Relaxed structures: MgCu6O8

One point defect at a time was put into MgCu6O8: Cu vacancy; Mg-on-Cu antisite; Mg interstitial. The perfect cell has 30 atoms. Its lattice was held, and the atoms relaxed.

A neutral Cu vacancy in MgCu6O8 (Fm-3m), 30-atom cell, relaxed in r2SCAN:
{"group": "C2/m", "cell": {"a": 8.99, "b": 8.99, "c": 8.99, "beta": 90.0}, "sites": [["Cu", "2b", 0, 0.5, 0], ["Cu", "2c", 0, 0, 0.5], ["Cu", "2d", 0, 0.5, 0.5], ["Cu", "4e", 0.25, 0.25, 0], ["Cu", "4f", 0.25, 0.25, 0.5], ["Cu", "8j", 0.0046, 0.2539, 0.2499], ["Mg", "4i", 0.2428, 0, 0.2445], ["O", "8j", 0.1063, 0.3588, 0.893], ["O", "8j", 0.1065, 0.1422, 0.3934], ["O", "8j", 0.1097, 0.3589, 0.6101], ["O", "8j", 0.1196, 0.1547, 0.1194]]}

A neutral Cu vacancy in MgCu6O8 (Fm-3m), 30-atom cell, relaxed in PBEsol:
{"group": "C2/m", "cell": {"a": 8.982, "b": 8.982, "c": 8.982, "beta": 90.0}, "sites": [["Cu", "2b", 0, 0.5, 0], ["Cu", "2c", 0, 0, 0.5], ["Cu", "2d", 0, 0.5, 0.5], ["Cu", "4e", 0.25, 0.25, 0], ["Cu", "4f", 0.25, 0.25, 0.5], ["Cu", "8j", 0.0046, 0.2541, 0.25], ["Mg", "4i", 0.2431, 0, 0.245], ["O", "8j", 0.107, 0.3593, 0.8923], ["O", "8j", 0.1072, 0.1417, 0.3929], ["O", "8j", 0.1099, 0.3594, 0.6103], ["O", "8j", 0.1189, 0.1541, 0.1187]]}

A neutral Mg-on-Cu antisite in MgCu6O8 (Fm-3m), 30-atom cell, relaxed in r2SCAN:
{"group": "C2/m", "cell": {"a": 8.99, "b": 8.99, "c": 8.99, "beta": 90.0}, "sites": [["Cu", "2b", 0, 0.5, 0], ["Cu", "2c", 0, 0, 0.5], ["Cu", "2d", 0, 0.5, 0.5], ["Cu", "4e", 0.25, 0.25, 0], ["Cu", "4f", 0.25, 0.25, 0.5], ["Cu", "8j", 0.0036, 0.2531, 0.2516], ["Mg", "2a", 0, 0, 0], ["Mg", "4i", 0.2497, 0.5, 0.7496], ["O", "8j", 0.1059, 0.3578, 0.8919], ["O", "8j", 0.1081, 0.1412, 0.3939], ["O", "8j", 0.1086, 0.3589, 0.6091], ["O", "8j", 0.115, 0.1456, 0.1147]]}

A neutral Mg-on-Cu antisite in MgCu6O8 (Fm-3m), 30-atom cell, relaxed in PBEsol:
{"group": "C2/m", "cell": {"a": 8.982, "b": 8.982, "c": 8.982, "beta": 90.0}, "sites": [["Cu", "2b", 0, 0.5, 0], ["Cu", "2c", 0, 0, 0.5], ["Cu", "2d", 0, 0.5, 0.5], ["Cu", "4e", 0.25, 0.25, 0], ["Cu", "4f", 0.25, 0.25, 0.5], ["Cu", "8j", 0.0036, 0.2532, 0.2519], ["Mg", "2a", 0, 0, 0], ["Mg", "4i", 0.2495, 0.5, 0.7496], ["O", "8j", 0.1061, 0.3581, 0.8915], ["O", "8j", 0.1086, 0.1408, 0.3937], ["O", "8j", 0.109, 0.3594, 0.6093], ["O", "8j", 0.1155, 0.1456, 0.1155]]}

A neutral Mg interstitial in MgCu6O8 (Fm-3m), 30-atom cell, relaxed in r2SCAN:
31
Lattice="4.4948 0 4.4948 4.4948 0 -4.4948 0 8.9895 0" pbc="T T T"
Cu 4.495 6.612 -2.35
Cu 4.495 2.158 -2.328
O 3.216 3.116 -1.37
O 5.773 3.116 -1.37
O 1.309 1.124 -1.288
O 7.68 1.124 -1.288
O 3.224 5.665 -1.347
O 5.765 5.665 -1.347
Cu 2.241 2.16 -0.074
Cu 6.748 2.16 -0.074
Mg 4.495 4.399 -0.077
Cu 2.218 6.612 -0.072
Cu 6.772 6.612 -0.072
O 3.187 3.179 1.136
O 5.802 3.179 1.136
O 1.28 1.181 1.221
O 7.71 1.181 1.221
O 3.224 5.692 1.201
O 5.765 5.692 1.201
O 1.271 7.641 1.202
O 7.719 7.641 1.202
Cu 2.215 4.409 2.136
Cu 6.775 4.409 2.136
Mg 4.495 2.181 2.2
Cu 4.495 6.611 2.206
Cu 2.221 8.886 2.207
Cu 6.768 8.886 2.207
O 3.221 7.611 3.145
O 5.768 7.611 3.145
Mg 4.495 8.902 4.425
Cu 4.495 5.161 4.455

A neutral Mg interstitial in MgCu6O8 (Fm-3m), 30-atom cell, relaxed in PBEsol:
31
Lattice="4.4908 0 4.4908 4.4908 0 -4.4908 0 8.9816 0" pbc="T T T"
Cu 4.491 6.599 -2.356
Cu 4.491 2.16 -2.331
O 3.217 3.118 -1.368
O 5.765 3.118 -1.368
O 1.308 1.117 -1.283
O 7.674 1.117 -1.283
O 3.225 5.657 -1.342
O 5.756 5.657 -1.342
Cu 2.236 2.162 -0.075
Cu 6.745 2.162 -0.075
Mg 4.491 4.397 -0.08
Cu 2.206 6.598 -0.071
Cu 6.775 6.598 -0.071
O 3.184 3.183 1.129
O 5.798 3.183 1.129
O 1.275 1.177 1.217
O 7.706 1.177 1.217
O 3.225 5.684 1.196
O 5.757 5.684 1.196
O 1.266 7.638 1.198
O 7.716 7.638 1.198
Cu 2.211 4.408 2.131
Cu 6.771 4.408 2.131
Mg 4.491 2.194 2.211
Cu 4.491 6.597 2.213
Cu 2.218 8.876 2.206
Cu 6.763 8.876 2.206
O 3.222 7.606 3.146
O 5.759 7.606 3.146
Mg 4.491 8.891 4.422
Cu 4.491 5.157 4.451
